Relaxed structures from a DFT study of cyclo[CH2CH2CH2CH2CH2] adsorbed on Rh(111)

They can include metastable forms and reference structures, such as a clean host or a free molecule. Learned potentials proposed many of the starting structures, and made any amorphous part.

A slab (C5H10Rh64), relaxed in rev-vdW-DF2 with the first 32 atoms held:
79
Lattice="10.7803 0 0 -5.3901 9.336 0 0 0 25" pbc="T T F"
Rh 0 1.556 6
Rh 2.695 1.556 6
Rh 5.39 1.556 6
Rh 8.085 1.556 6
Rh -1.347 3.89 6
Rh 1.347 3.89 6
Rh 4.043 3.89 6
Rh 6.738 3.89 6
Rh -2.695 6.224 6
Rh 0 6.224 6
Rh 2.695 6.224 6
Rh 5.39 6.224 6
Rh -4.043 8.558 6
Rh -1.348 8.558 6
Rh 1.348 8.558 6
Rh 4.043 8.558 6
Rh 1.347 0.778 8.2
Rh 4.043 0.778 8.2
Rh 6.738 0.778 8.2
Rh 9.433 0.778 8.2
Rh 0 3.112 8.2
Rh 2.695 3.112 8.2
Rh 5.39 3.112 8.2
Rh 8.085 3.112 8.2
Rh -1.347 5.446 8.2
Rh 1.347 5.446 8.2
Rh 4.043 5.446 8.2
Rh 6.738 5.446 8.2
Rh -2.695 7.78 8.2
Rh 0 7.78 8.2
Rh 2.695 7.78 8.2
Rh 5.39 7.78 8.2
Rh 2.689 0.003 10.365
Rh 5.384 0.003 10.364
Rh 8.08 0.003 10.364
Rh 10.775 0.003 10.365
Rh 1.341 2.337 10.365
Rh 4.037 2.337 10.367
Rh 6.732 2.338 10.365
Rh 9.428 2.338 10.367
Rh -0.006 4.672 10.372
Rh 2.689 4.671 10.365
Rh 5.385 4.671 10.365
Rh 8.081 4.672 10.369
Rh -1.352 7.004 10.372
Rh 1.342 7.005 10.366
Rh 4.037 7.005 10.364
Rh 6.733 7.005 10.367
Rh -0.006 1.558 12.532
Rh 2.687 1.56 12.534
Rh 5.381 1.56 12.533
Rh 8.075 1.557 12.53
Rh -1.36 3.886 12.542
Rh 1.346 3.889 12.53
Rh 4.034 3.894 12.534
Rh 6.72 3.889 12.528
Rh -2.712 6.231 12.543
Rh 0.001 6.232 12.547
Rh 2.695 6.228 12.527
Rh 5.378 6.228 12.53
Rh -4.052 8.566 12.532
Rh -1.357 8.57 12.53
Rh 1.342 8.568 12.528
Rh 4.035 8.563 12.532
H 0.249 6.325 14.652
H -1.555 4.03 14.753
H -2.682 6.037 14.755
H -1.405 7.861 15.624
H 0.654 4.122 15.665
C -1.526 4.478 15.782
C -2.274 5.832 15.78
C 0.106 6.259 15.771
C -1.228 6.904 16.141
C -0.068 4.792 16.16
H 0.991 6.749 16.203
H -1.991 3.724 16.433
H -3.151 5.844 16.442
H 0.076 4.684 17.249
H -1.248 7.106 17.225

A slab (C5H10Rh64), relaxed in rev-vdW-DF2 with the first 32 atoms held:
79
Lattice="10.7803 0 0 -5.3901 9.336 0 0 0 25" pbc="T T F"
Rh 0 1.556 6
Rh 2.695 1.556 6
Rh 5.39 1.556 6
Rh 8.085 1.556 6
Rh -1.347 3.89 6
Rh 1.347 3.89 6
Rh 4.043 3.89 6
Rh 6.738 3.89 6
Rh -2.695 6.224 6
Rh 0 6.224 6
Rh 2.695 6.224 6
Rh 5.39 6.224 6
Rh -4.043 8.558 6
Rh -1.348 8.558 6
Rh 1.348 8.558 6
Rh 4.043 8.558 6
Rh 1.347 0.778 8.2
Rh 4.043 0.778 8.2
Rh 6.738 0.778 8.2
Rh 9.433 0.778 8.2
Rh 0 3.112 8.2
Rh 2.695 3.112 8.2
Rh 5.39 3.112 8.2
Rh 8.085 3.112 8.2
Rh -1.347 5.446 8.2
Rh 1.347 5.446 8.2
Rh 4.043 5.446 8.2
Rh 6.738 5.446 8.2
Rh -2.695 7.78 8.2
Rh 0 7.78 8.2
Rh 2.695 7.78 8.2
Rh 5.39 7.78 8.2
Rh 2.69 0.003 10.364
Rh 5.384 0.004 10.365
Rh 8.079 0.003 10.364
Rh 10.775 0.003 10.364
Rh 1.341 2.338 10.367
Rh 4.037 2.338 10.366
Rh 6.732 2.338 10.366
Rh 9.427 2.338 10.366
Rh -0.005 4.672 10.374
Rh 2.688 4.671 10.368
Rh 5.385 4.672 10.365
Rh 8.081 4.671 10.368
Rh -1.352 7.004 10.367
Rh 1.341 7.004 10.368
Rh 4.037 7.006 10.364
Rh 6.732 7.005 10.364
Rh -0.007 1.552 12.526
Rh 2.69 1.557 12.53
Rh 5.383 1.562 12.534
Rh 8.076 1.558 12.53
Rh -1.362 3.89 12.542
Rh 1.347 3.89 12.542
Rh 4.039 3.895 12.533
Rh 6.727 3.894 12.533
Rh -2.71 6.231 12.53
Rh -0.008 6.242 12.547
Rh 2.695 6.231 12.529
Rh 5.382 6.229 12.533
Rh -4.051 8.562 12.532
Rh -1.359 8.57 12.529
Rh 1.343 8.569 12.529
Rh 4.035 8.562 12.533
H 1.161 3.799 14.742
H -0.025 6.492 14.663
H -1.14 3.797 14.753
H 2.13 5.798 15.621
H -2.138 5.76 15.684
C -0.758 4.034 15.781
C 0.787 4.046 15.772
C -0.007 6.329 15.78
C 1.211 5.48 16.139
C -1.198 5.456 16.172
H -0.01 7.338 16.219
H -1.184 3.254 16.428
H 1.233 3.282 16.424
H 1.403 5.556 17.224
H -1.355 5.522 17.262

A slab (C5H10Rh64), relaxed in rev-vdW-DF2 with the first 32 atoms held:
79
Lattice="10.7803 0 0 -5.3901 9.336 0 0 0 25" pbc="T T F"
Rh 0 1.556 6
Rh 2.695 1.556 6
Rh 5.39 1.556 6
Rh 8.085 1.556 6
Rh -1.347 3.89 6
Rh 1.347 3.89 6
Rh 4.043 3.89 6
Rh 6.738 3.89 6
Rh -2.695 6.224 6
Rh 0 6.224 6
Rh 2.695 6.224 6
Rh 5.39 6.224 6
Rh -4.043 8.558 6
Rh -1.348 8.558 6
Rh 1.348 8.558 6
Rh 4.043 8.558 6
Rh 1.347 0.778 8.2
Rh 4.043 0.778 8.2
Rh 6.738 0.778 8.2
Rh 9.433 0.778 8.2
Rh 0 3.112 8.2
Rh 2.695 3.112 8.2
Rh 5.39 3.112 8.2
Rh 8.085 3.112 8.2
Rh -1.347 5.446 8.2
Rh 1.347 5.446 8.2
Rh 4.043 5.446 8.2
Rh 6.738 5.446 8.2
Rh -2.695 7.78 8.2
Rh 0 7.78 8.2
Rh 2.695 7.78 8.2
Rh 5.39 7.78 8.2
Rh 2.69 0.003 10.367
Rh 5.385 0.002 10.369
Rh 8.079 0.003 10.367
Rh 10.775 0.003 10.365
Rh 1.342 2.337 10.364
Rh 4.037 2.337 10.364
Rh 6.731 2.337 10.365
Rh 9.427 2.337 10.364
Rh -0.006 4.672 10.367
Rh 2.689 4.672 10.365
Rh 5.384 4.672 10.367
Rh 8.079 4.672 10.364
Rh -1.352 7.005 10.372
Rh 1.341 7.006 10.372
Rh 4.036 7.006 10.365
Rh 6.732 7.006 10.365
Rh -0.008 1.561 12.533
Rh 2.685 1.565 12.53
Rh 5.382 1.573 12.528
Rh 8.079 1.565 12.53
Rh -1.359 3.89 12.528
Rh 1.344 3.889 12.528
Rh 4.035 3.896 12.534
Rh 6.73 3.896 12.533
Rh -2.71 6.226 12.53
Rh -0.007 6.22 12.548
Rh 2.695 6.227 12.53
Rh 5.383 6.229 12.534
Rh -4.054 8.563 12.532
Rh -1.362 8.571 12.542
Rh 1.345 8.571 12.542
Rh 4.038 8.563 12.532
H 0.013 5.988 14.665
H 1.136 8.691 14.741
H -1.165 8.673 14.761
H 2.147 6.722 15.642
H -2.122 6.68 15.668
C 0.018 6.15 15.782
C -0.777 8.433 15.786
C 0.769 8.447 15.774
H 0.031 5.142 16.221
C -1.193 7 16.166
C 1.216 7.023 16.15
H -1.214 9.199 16.442
H 1.203 9.223 16.419
H 1.398 6.955 17.237
H -1.36 6.926 17.255
